Relaxed structures from a DFT study of interstitial Mo in B4C (Cm)

They can include metastable forms and reference structures, such as a clean host or a free molecule. Learned potentials proposed many of the starting structures, and made any amorphous part.

A periodic cell (B96C24Mo, charge -4), relaxed in DD-RSH-CAM:
121
Lattice="-4.8622 0 8.8409 -8.7521 -5.594 -0.0004 8.7521 -5.594 0.0004" pbc="T T T"
B 5.31 -6.949 0.427
B 0.88 -9.746 0.53
B -3.51 -6.955 0.519
B 0.899 -7.026 0.53
B -3.517 -4.235 0.481
B 5.239 -4.22 0.522
B 0.875 -4.132 0.532
B 0.892 -1.424 0.55
B 3.836 -7.423 1.292
B 2.393 -6.472 1.343
B -1.978 -3.701 1.284
B -1.956 -1.896 1.256
B -0.578 -10.263 1.419
B -2.019 -9.289 1.356
B -4.958 -7.478 1.438
B -2.01 -7.488 1.356
B -6.373 -6.484 1.359
B -0.559 -6.513 1.427
B -6.374 -4.689 1.355
B -0.557 -4.703 1.41
B 2.383 -4.687 1.354
B -4.95 -3.668 1.368
B 3.799 -3.7 1.442
B -0.56 -0.887 1.406
B 5.415 -6.9 2.137
B -3.386 -4.262 2.168
B 0.931 -9.751 2.277
B -3.47 -6.956 2.295
B 0.961 -7.031 2.281
B 0.942 -4.179 2.273
B 5.295 -4.236 2.3
B 0.922 -1.412 2.272
B -2.531 -2.763 2.693
B -4.416 -2.57 2.704
B -2.533 -8.391 2.8
B -6.971 -5.614 2.798
B 1.841 -5.583 2.812
B -4.354 -8.392 2.914
B -8.754 -5.582 2.883
B 0.035 -5.614 2.888
C 1.094 -8.396 3.091
C -3.388 -5.574 3.094
C 5.374 -5.616 3.078
C 1.054 -2.798 3.108
B -0.29 -2.795 3.581
B 4.063 -6.125 3.707
B -4.782 -5.31 3.833
B -0.103 -8.385 3.921
C -1.571 -8.403 4.092
C -6.156 -5.729 4.103
C 2.733 -5.522 4.125
C -1.624 -2.773 4.082
C -4.938 -2.056 4.12
B -6.632 -2.823 4.322
C -5.081 -8.393 4.406
B -2.402 -5.657 4.36
C -9.473 -5.599 4.379
C -0.704 -5.609 4.367
B 6.277 -5.6 4.392
Mo -3.715 -3.76 4.364
B 1.928 -2.817 4.44
B -1.565 -9.768 4.932
B -5.985 -6.997 4.948
B -5.949 -4.35 4.904
B 2.833 -4.212 4.931
B -1.559 -1.408 4.946
B -1.598 -7.063 4.954
B 2.62 -6.86 4.976
B -1.537 -4.179 4.977
B -0.047 -6.546 5.722
B 0.006 -4.753 5.749
B -8.779 -4.732 5.738
B -4.339 -1.921 5.736
B -2.995 -10.27 5.847
B -4.423 -9.278 5.763
B 1.312 -7.587 5.766
B -4.445 -7.482 5.765
B -8.816 -6.526 5.776
B -7.34 -3.768 5.834
B -7.391 -7.521 5.881
B -2.99 -6.509 5.882
B 1.399 -3.73 5.866
B -3.002 -0.869 5.887
B -2.906 -4.695 6.13
B -4.059 -3.546 6.377
B -5.876 -6.978 6.704
B -1.469 -7.048 6.683
B -10.219 -4.196 6.67
B -5.772 -4.236 6.676
B -1.326 -4.193 6.713
B 2.913 -4.22 6.694
B -1.498 -1.459 6.703
B -5.807 -1.38 6.655
B -4.985 -8.386 7.217
B -9.365 -5.622 7.205
B -0.533 -5.635 7.186
B -6.79 -8.403 7.345
B -11.146 -5.6 7.333
B -6.839 -2.855 7.295
B -2.321 -5.649 7.381
B -5.134 -2.774 7.402
C -1.326 -8.42 7.473
C -5.712 -5.618 7.523
C 3.078 -5.597 7.497
C -1.436 -2.838 7.522
B -2.971 -3.006 7.611
B 1.727 -5.622 7.924
B -7.083 -5.439 7.881
B -2.67 -8.396 7.964
C -4.007 -8.384 8.493
C -8.403 -5.599 8.477
C 0.402 -5.574 8.463
C -4.081 -2.743 8.603
C -7.538 -8.386 8.822
B -0.472 -8.392 8.781
B -13.593 -5.586 8.835
C -11.871 -5.595 8.828
B -4.845 -5.6 8.836
C -3.103 -5.584 8.834
C -7.507 -2.798 8.754
B -0.565 -2.792 8.838

A periodic cell (B96C24Mo, charge +4, net moment 2 μB), relaxed in DD-RSH-CAM:
121
Lattice="-4.8622 0 8.8409 -8.7521 -5.594 -0.0004 8.7521 -5.594 0.0004" pbc="T T T"
B 0.866 -9.737 0.512
B 0.868 -7.05 0.51
B -3.52 -6.963 0.508
B 5.152 -6.917 0.5
B -3.596 -4.268 0.497
B 0.911 -4.197 0.504
B 5.235 -4.226 0.509
B 0.907 -1.405 0.511
B -2.014 -9.287 1.328
B -2.013 -7.499 1.323
B -6.335 -6.458 1.315
B 2.358 -6.525 1.329
B -6.392 -4.671 1.327
B 2.419 -4.736 1.314
B -2.159 -3.734 1.256
B -2.161 -1.856 1.256
B -0.58 -10.242 1.429
B -4.948 -7.482 1.426
B 3.758 -7.493 1.433
B -0.58 -6.539 1.428
B -0.565 -4.797 1.403
B -4.995 -3.693 1.434
B 3.803 -3.706 1.429
B -0.582 -0.791 1.403
Mo -0.533 -2.794 2.22
B 0.944 -9.741 2.271
B -7.654 -6.974 2.309
B -3.435 -6.97 2.256
B 0.941 -7.047 2.268
B 5.25 -6.949 2.276
B -3.5 -4.238 2.272
B 1.084 -4.228 2.303
B 5.317 -4.217 2.257
B -2.555 -8.39 2.778
B 1.844 -5.646 2.804
B -6.906 -5.548 2.805
B -2.622 -2.796 2.836
B -4.337 -8.39 2.902
B -8.73 -5.566 2.934
B 0.025 -5.632 2.929
B -4.406 -2.797 2.925
C 1.072 -8.394 3.099
C -3.305 -5.6 3.075
C 5.447 -5.586 3.08
C 1.198 -2.809 3.177
B -0.274 -8.394 3.589
B -4.64 -5.595 3.575
B 4.11 -5.589 3.577
C -1.621 -8.391 4.07
C -5.978 -5.577 4.091
C 2.771 -5.607 4.09
C -1.503 -2.795 4.114
B -6.67 -8.389 4.428
C -5.009 -8.388 4.412
B 1.936 -8.392 4.42
C -9.476 -5.579 4.39
B -2.458 -5.604 4.402
C -0.727 -5.614 4.384
B 6.296 -5.588 4.405
C -5.096 -2.797 4.413
B 0.125 -2.841 4.474
B -1.577 -9.746 4.932
B -1.575 -7.037 4.929
B -5.909 -6.922 4.946
B 2.841 -4.264 4.945
B -1.606 -4.176 4.934
B -1.596 -1.417 4.936
B 2.81 -6.961 4.953
B -5.942 -4.226 4.953
B -8.853 -6.489 5.717
B -0.058 -6.501 5.745
B -8.811 -4.688 5.748
B -0.108 -4.697 5.701
B -3.013 -10.281 5.848
B -4.429 -9.3 5.767
B -7.387 -7.489 5.814
B -4.426 -7.486 5.769
B 1.361 -7.478 5.84
B -3.012 -6.499 5.849
B -3.032 -4.688 5.848
B -7.395 -3.703 5.843
B -4.446 -3.698 5.78
B 1.368 -3.683 5.815
B -4.443 -1.9 5.777
B -3.03 -0.905 5.849
B -1.492 -9.765 6.679
B -5.87 -6.955 6.699
B -1.486 -7.013 6.675
B 2.87 -6.968 6.698
B -5.884 -4.217 6.698
B -1.519 -4.166 6.685
B 2.879 -4.232 6.697
B -1.518 -1.424 6.685
B -5.023 -8.391 7.216
B -9.374 -5.604 7.196
B -0.618 -5.577 7.191
B -5.014 -2.796 7.229
B -6.815 -8.389 7.326
B -11.165 -5.592 7.312
B -2.411 -5.595 7.309
B -6.823 -2.794 7.306
C -1.39 -8.386 7.491
C -5.749 -5.59 7.519
C 3.005 -5.594 7.518
C -1.382 -2.796 7.504
B -2.741 -8.392 7.952
B -7.101 -5.594 7.98
B 1.653 -5.593 7.982
B -2.726 -2.794 7.997
C -4.072 -8.393 8.489
C -8.445 -5.609 8.483
C 0.308 -5.578 8.483
C -4.072 -2.799 8.537
B -4.855 -11.163 8.812
C -7.534 -8.391 8.8
B -0.545 -8.391 8.81
C -11.878 -5.579 8.801
B -4.852 -5.622 8.811
C -3.122 -5.613 8.798
C -7.611 -2.796 8.751
B -0.51 -2.798 8.828

A periodic cell (B96C24Mo, charge +6), relaxed in DD-RSH-CAM:
121
Lattice="-4.8622 0 8.8409 -8.7521 -5.594 -0.0004 8.7521 -5.594 0.0004" pbc="T T T"
B 0.862 -9.757 0.506
B -3.499 -6.965 0.499
B 0.864 -7.026 0.504
B 5.166 -6.91 0.456
B -3.581 -4.279 0.459
B 0.927 -4.151 0.477
B 5.257 -4.225 0.498
B 0.93 -1.447 0.477
B -1.994 -9.296 1.326
B -1.994 -7.493 1.322
B -6.327 -6.49 1.305
B 2.357 -6.485 1.316
B -6.395 -4.705 1.313
B 2.423 -4.7 1.307
B -2.146 -3.7 1.262
B -2.148 -1.905 1.255
B -0.577 -10.274 1.427
B -4.93 -7.489 1.415
B 3.748 -7.475 1.395
B -0.579 -6.511 1.424
B -0.531 -4.716 1.415
B -5.003 -3.714 1.395
B 3.823 -3.701 1.417
B -0.533 -0.878 1.422
B -3.421 -6.973 2.248
B 5.227 -6.922 2.235
B -3.523 -4.266 2.234
B 5.333 -4.218 2.247
B 0.948 -9.749 2.258
B -7.696 -7.006 2.295
B 0.944 -7.033 2.257
B 1.041 -4.187 2.295
Mo -0.625 -2.795 2.528
B -2.535 -8.392 2.772
B -6.912 -5.569 2.804
B 1.837 -5.621 2.803
B -2.75 -2.799 2.764
B -4.311 -8.393 2.889
B -8.727 -5.558 2.926
B 0.025 -5.634 2.924
B -4.464 -2.801 2.892
C 1.071 -8.393 3.075
C -3.302 -5.598 3.062
C 5.451 -5.594 3.066
C 1.203 -2.797 3.211
B -0.27 -8.39 3.575
B -4.641 -5.601 3.556
B 4.111 -5.586 3.557
C -1.611 -8.39 4.071
C -5.977 -5.587 4.08
C 2.773 -5.6 4.076
C -1.737 -2.797 4.094
B -6.588 -8.393 4.408
C -4.96 -8.385 4.409
B 1.928 -8.392 4.402
C -9.476 -5.587 4.365
B -2.454 -5.608 4.386
C -0.725 -5.596 4.363
B 6.299 -5.584 4.389
C -5.11 -2.797 4.388
B 0.388 -2.79 4.781
B -1.568 -9.751 4.917
B -1.562 -7.029 4.914
B 2.806 -6.961 4.932
B -5.85 -6.91 4.949
B 2.9 -4.279 4.946
B -5.943 -4.227 4.932
B -1.629 -4.164 4.91
B -1.618 -1.431 4.912
B -8.862 -6.557 5.664
B -0.04 -6.476 5.72
B -8.793 -4.714 5.715
B -0.114 -4.635 5.661
B -4.446 -1.9 5.748
B -2.99 -10.292 5.84
B -4.384 -9.302 5.767
B -7.295 -7.487 5.845
B -4.381 -7.485 5.771
B 1.363 -7.473 5.824
B -2.987 -6.492 5.842
B -3.037 -4.683 5.839
B -7.39 -3.711 5.827
B -4.447 -3.696 5.751
B 1.455 -3.695 5.843
B -3.035 -0.911 5.841
B -1.464 -9.781 6.661
B -1.459 -7.001 6.658
B 2.876 -6.972 6.677
B -5.816 -6.947 6.709
B -5.876 -4.213 6.677
B -1.518 -4.152 6.677
B 2.935 -4.242 6.706
B -1.517 -1.442 6.678
B -4.972 -8.393 7.224
B -9.358 -5.635 7.177
B -0.604 -5.549 7.175
B -5.004 -2.795 7.199
B -11.157 -5.603 7.303
B -2.405 -5.586 7.302
B -6.807 -2.796 7.293
B -6.754 -8.393 7.354
C -1.367 -8.39 7.455
C -5.73 -5.575 7.51
C 3.026 -5.61 7.51
C -1.342 -2.797 7.49
B -2.697 -2.799 7.938
B -2.711 -8.387 7.952
B -7.085 -5.591 7.96
B 1.67 -5.597 7.96
C -4.04 -8.392 8.51
C -8.43 -5.623 8.459
C 0.326 -5.565 8.46
C -4.035 -2.798 8.478
C -7.601 -2.795 8.741
C -7.504 -8.391 8.803
B -0.54 -8.394 8.783
C -11.872 -5.601 8.794
B -4.843 -5.584 8.802
C -3.118 -5.587 8.794
B -0.483 -2.799 8.816
B -4.842 -0.012 8.802

A periodic cell (B96C24Mo, charge +5, net moment 1 μB), relaxed in DD-RSH-CAM:
121
Lattice="-4.8622 0 8.8409 -8.7521 -5.594 -0.0004 8.7521 -5.594 0.0004" pbc="T T T"
B 0.873 -9.742 0.502
B -3.504 -6.965 0.496
B 0.877 -7.046 0.5
B 5.176 -6.915 0.484
B -3.575 -4.273 0.485
B 0.932 -4.186 0.482
B 5.249 -4.227 0.497
B 0.931 -1.416 0.484
B -2 -9.292 1.319
B -1.997 -7.5 1.313
B -6.32 -6.463 1.301
B 2.368 -6.517 1.319
B -6.383 -4.678 1.316
B 2.433 -4.731 1.303
B -2.138 -3.722 1.267
B -2.139 -1.877 1.27
B -0.569 -10.254 1.422
B -4.933 -7.483 1.413
B 3.773 -7.484 1.422
B -0.571 -6.529 1.417
B -0.53 -4.774 1.4
B -4.98 -3.703 1.422
B 3.818 -3.705 1.416
B -0.54 -0.822 1.41
B -3.422 -6.972 2.244
B 5.329 -4.216 2.246
B 0.953 -9.739 2.26
B -7.66 -6.972 2.281
B 0.95 -7.045 2.259
B 5.258 -6.934 2.265
B -3.492 -4.253 2.264
B 1.081 -4.228 2.28
Mo -0.538 -2.8 2.335
B -2.54 -8.391 2.767
B -6.899 -5.552 2.798
B 1.853 -5.64 2.796
B -2.648 -2.795 2.825
B -4.322 -8.39 2.888
B -8.723 -5.558 2.93
B 0.032 -5.632 2.927
B -4.407 -2.801 2.918
C 1.079 -8.393 3.089
C -3.297 -5.605 3.069
C 5.454 -5.584 3.074
C 1.22 -2.798 3.159
B -0.267 -8.391 3.582
B -4.634 -5.602 3.566
B 4.116 -5.584 3.568
C -1.613 -8.39 4.062
C -5.972 -5.579 4.081
C 2.778 -5.608 4.08
C -1.544 -2.795 4.119
B -6.637 -8.392 4.405
C -4.988 -8.386 4.4
B 1.941 -8.391 4.412
C -9.473 -5.574 4.378
B -2.452 -5.609 4.394
C -0.723 -5.611 4.375
B 6.3 -5.58 4.397
C -5.09 -2.797 4.404
B 0.164 -2.799 4.57
B -1.569 -9.742 4.923
B -1.566 -7.038 4.921
B 2.816 -6.962 4.942
B -5.89 -6.918 4.934
B 2.857 -4.271 4.934
B -5.935 -4.226 4.942
B -1.609 -4.179 4.929
B -1.605 -1.413 4.93
B -8.858 -6.5 5.69
B -0.048 -6.5 5.735
B -8.799 -4.69 5.734
B -0.108 -4.691 5.682
B -3.003 -10.279 5.841
B -4.418 -9.301 5.758
B -7.37 -7.495 5.791
B -4.414 -7.485 5.76
B 1.369 -7.477 5.834
B -3.002 -6.5 5.843
B -3.029 -4.689 5.844
B -7.385 -3.705 5.838
B -4.438 -3.699 5.766
B 1.382 -3.685 5.792
B -4.436 -1.899 5.763
B -3.029 -0.902 5.846
B -1.478 -9.765 6.671
B -5.855 -6.952 6.69
B -1.473 -7.013 6.668
B 2.881 -6.969 6.688
B -5.873 -4.216 6.687
B -1.513 -4.167 6.679
B 2.894 -4.236 6.689
B -1.514 -1.425 6.68
B -5.014 -8.392 7.209
B -9.363 -5.61 7.187
B -0.607 -5.574 7.183
B -5 -2.796 7.214
B -6.806 -8.39 7.315
B -11.156 -5.589 7.303
B -2.402 -5.596 7.302
B -6.802 -2.795 7.306
C -1.372 -8.387 7.485
C -5.737 -5.588 7.508
C 3.019 -5.597 7.509
C -1.359 -2.796 7.488
B -2.727 -8.391 7.945
B -7.089 -5.596 7.964
B 1.665 -5.593 7.965
B -2.707 -2.797 7.964
C -4.062 -8.394 8.481
C -8.432 -5.612 8.47
C 0.323 -5.578 8.471
C -4.048 -2.799 8.509
B -4.842 -11.173 8.802
C -7.521 -8.393 8.789
B -0.532 -8.393 8.806
C -11.866 -5.582 8.79
B -4.84 -5.615 8.8
C -3.112 -5.61 8.788
C -7.592 -2.795 8.759
B -0.495 -2.799 8.815

A periodic cell (B96C24Mo, charge +3, net moment 3 μB), relaxed in DD-RSH-CAM:
121
Lattice="-4.8622 0 8.8409 -8.7521 -5.594 -0.0004 8.7521 -5.594 0.0004" pbc="T T T"
B -4.321 -8.393 0.026
B -4.373 -2.797 0.009
B 0.849 -9.706 0.516
B 0.851 -7.074 0.516
B 5.25 -6.957 0.536
B -3.398 -6.922 0.505
B 5.356 -4.267 0.505
B -3.501 -4.23 0.536
B 0.802 -4.244 0.462
B 0.807 -1.349 0.46
B -6.346 -6.254 1.316
B 2.41 -4.933 1.311
B -2 -3.698 1.348
Mo 2.301 -2.8 1.258
B -1.999 -1.898 1.346
B -0.574 -10.247 1.44
B -1.961 -9.278 1.353
B -1.96 -7.505 1.351
B -4.798 -7.172 1.426
B 2.357 -6.615 1.376
B -0.574 -6.532 1.441
B -0.603 -4.719 1.427
B -6.395 -4.574 1.372
B 3.955 -4.016 1.423
B -0.603 -0.87 1.427
B 3.824 -7.499 1.453
B -4.929 -3.684 1.455
B 0.908 -9.718 2.291
B 0.909 -7.059 2.29
B 5.333 -6.967 2.291
B -7.861 -6.927 2.284
B -3.357 -6.92 2.282
B 0.889 -4.255 2.285
B 5.396 -4.266 2.282
B -3.419 -4.217 2.29
B -2.562 -8.39 2.794
B 1.793 -5.663 2.819
B -6.961 -5.519 2.82
B -2.539 -2.795 2.805
B -4.398 -8.392 2.874
B -0.008 -5.634 2.93
B -8.759 -5.55 2.93
B -4.339 -2.796 2.931
C 1.126 -2.794 3.048
C 1.038 -8.389 3.14
C -3.273 -5.579 3.126
C 5.478 -5.605 3.127
B -0.264 -2.796 3.481
B -0.305 -8.388 3.625
B -4.631 -5.568 3.585
B 4.12 -5.619 3.586
C -1.655 -8.389 4.1
C -5.986 -5.58 4.069
C 2.764 -5.606 4.07
C -1.565 -2.795 4.088
B -6.806 -8.391 4.427
C -5.085 -8.39 4.381
C -9.465 -5.587 4.418
B -2.424 -5.58 4.443
C -0.713 -5.597 4.418
B -6.813 -2.797 4.432
C -5.083 -2.795 4.406
B -2.424 -0.015 4.444
B 2.81 -6.956 4.95
B -5.943 -6.945 4.928
B -5.94 -4.231 4.948
B 2.811 -4.242 4.927
B -1.579 -9.749 4.963
B -1.578 -7.032 4.962
B -1.548 -4.151 4.959
B -1.545 -1.442 4.958
B -4.435 -9.295 5.749
B -4.435 -7.491 5.745
B -7.392 -7.478 5.841
B -8.806 -6.489 5.776
B -0.063 -6.501 5.777
B -8.814 -4.69 5.774
B -0.054 -4.701 5.774
B -4.443 -3.695 5.77
B 1.361 -3.708 5.844
B -4.443 -1.9 5.768
B -3.013 -10.28 5.863
B 1.364 -7.479 5.863
B -3.014 -6.499 5.865
B -3.008 -4.667 5.873
B -7.388 -3.706 5.863
B -3.007 -0.923 5.876
B -1.493 -9.753 6.705
B -5.871 -6.97 6.671
B -1.493 -7.027 6.704
B 2.879 -6.958 6.698
B -5.873 -4.228 6.695
B -1.491 -4.178 6.722
B 2.882 -4.217 6.669
B -1.49 -1.413 6.721
B -5 -8.39 7.187
B -9.374 -5.581 7.231
B -0.623 -5.604 7.231
B -5.036 -2.796 7.21
B -6.785 -8.39 7.306
B -11.17 -5.564 7.335
B -2.419 -5.624 7.335
B -6.806 -2.797 7.339
C -1.357 -8.39 7.537
C -5.731 -5.61 7.499
C 3.021 -5.576 7.5
C -1.312 -2.794 7.572
B -2.739 -2.804 7.677
B -7.081 -5.563 7.95
B 1.67 -5.623 7.948
B -2.714 -8.391 7.972
C -4.064 -8.39 8.475
C -8.405 -5.567 8.496
C 0.347 -5.619 8.494
C -4.014 -2.799 8.46
B -4.901 -11.126 8.824
C -7.484 -8.39 8.81
B -4.899 -5.656 8.822
C -3.17 -5.674 8.796
C -11.921 -5.511 8.797
C -7.514 -2.796 8.828

A periodic cell (B96C24Mo, charge +1, net moment 1 μB), relaxed in r2SCAN with forces of up to 0.13 eV/Å left:
121
Lattice="-4.8622 0 8.8409 -8.7521 -5.594 -0.0004 8.7521 -5.594 0.0004" pbc="T T T"
B -4.37 -8.382 0.005
B 0.052 -5.662 0.01
B 0.867 -9.778 0.512
B 0.904 -7.08 0.536
B -3.506 -6.948 0.521
B 5.188 -6.909 0.505
B -3.462 -4.267 0.535
B 5.258 -4.207 0.525
B 0.898 -1.426 0.515
B 0.977 -4.212 0.571
B -1.984 -9.29 1.341
B -1.987 -7.495 1.341
B -6.359 -6.509 1.343
B -6.363 -4.715 1.325
B -1.992 -1.957 1.336
B -0.574 -10.296 1.422
B -4.939 -7.491 1.441
B 3.808 -7.484 1.43
B 2.406 -6.52 1.359
B 2.443 -4.719 1.366
B -4.935 -3.717 1.416
B 3.831 -3.703 1.443
B -0.575 -0.925 1.427
B -0.526 -6.57 1.455
B -0.479 -4.816 1.627
B -2.007 -3.878 1.746
B -3.388 -1.38 2.248
B 0.982 -7.054 2.279
B -3.426 -6.978 2.275
B -7.803 -4.196 2.25
B 1.03 -4.203 2.324
B 5.343 -4.219 2.27
B 0.947 -1.442 2.265
B -3.516 -4.235 2.372
B -2.543 -8.391 2.791
B -6.937 -5.61 2.777
B 1.881 -5.62 2.803
B -4.34 -8.398 2.912
B -8.73 -5.606 2.896
B -4.376 -2.787 2.905
B -2.622 -2.805 2.894
B 0.089 -5.645 2.975
C 1.083 -8.423 3.064
C -3.318 -5.637 3.142
C 5.493 -5.605 3.07
C 1.076 -2.812 3.105
B 4.156 -5.572 3.549
B -0.258 -8.411 3.559
B -4.661 -5.63 3.593
B -0.264 -2.783 3.605
C -1.592 -8.385 4.078
C -6.005 -5.597 4.072
C 2.825 -5.57 4.067
C -1.605 -2.783 4.113
B -6.802 -8.384 4.429
C -5.068 -8.387 4.398
B 1.954 -8.386 4.358
B -11.17 -5.591 4.405
C -9.446 -5.592 4.39
B -2.421 -5.601 4.43
C -0.687 -5.597 4.413
C -5.085 -2.777 4.356
B -1.558 -9.747 4.937
B -1.552 -7.034 4.949
B 2.849 -6.936 4.875
B -5.953 -4.23 4.899
B 2.829 -4.223 4.945
B -5.934 -6.949 4.952
B -1.548 -4.156 4.952
B -1.543 -1.42 4.954
B 1.375 -7.417 5.716
B -8.806 -4.692 5.75
B -4.417 -3.692 5.708
B -4.414 -1.869 5.705
B -3.004 -10.277 5.836
B -4.423 -9.288 5.765
B -4.42 -7.488 5.767
B -8.793 -6.487 5.774
B -0.052 -6.476 5.752
B -2.995 -4.684 5.845
B -0.042 -4.685 5.768
B -7.393 -3.689 5.77
B -2.995 -0.895 5.833
B -7.373 -7.473 5.861
B -2.994 -6.499 5.859
B 1.38 -3.696 5.854
B 2.903 -6.923 6.611
B -5.85 -4.231 6.602
B -1.493 -9.765 6.683
B -5.853 -6.961 6.699
B -1.477 -7.016 6.693
B -1.484 -4.167 6.695
B 2.888 -4.208 6.693
B -1.489 -1.414 6.69
B -4.928 -2.75 7.098
B -6.995 -2.61 7.136
B -4.989 -8.387 7.21
B -9.375 -5.592 7.215
B -0.604 -5.585 7.211
B -6.785 -8.375 7.326
B -11.166 -5.594 7.306
B -2.395 -5.599 7.322
C -1.404 -8.389 7.502
C -5.747 -5.588 7.517
C 3.002 -5.598 7.5
C -1.345 -2.788 7.519
B -2.74 -8.416 7.971
B 1.66 -5.568 7.998
B -2.69 -2.842 7.96
B -7.092 -5.363 8.117
C -4.056 -8.415 8.511
C -8.474 -5.615 8.509
C 0.322 -5.546 8.51
C -4.023 -2.804 8.492
C -7.701 -2.544 8.543
C -7.5 -8.377 8.816
B -0.543 -8.379 8.828
C -11.882 -5.606 8.799
C -3.1 -5.62 8.825
Mo -6.036 -3.657 8.819
B -4.875 -0.019 8.824
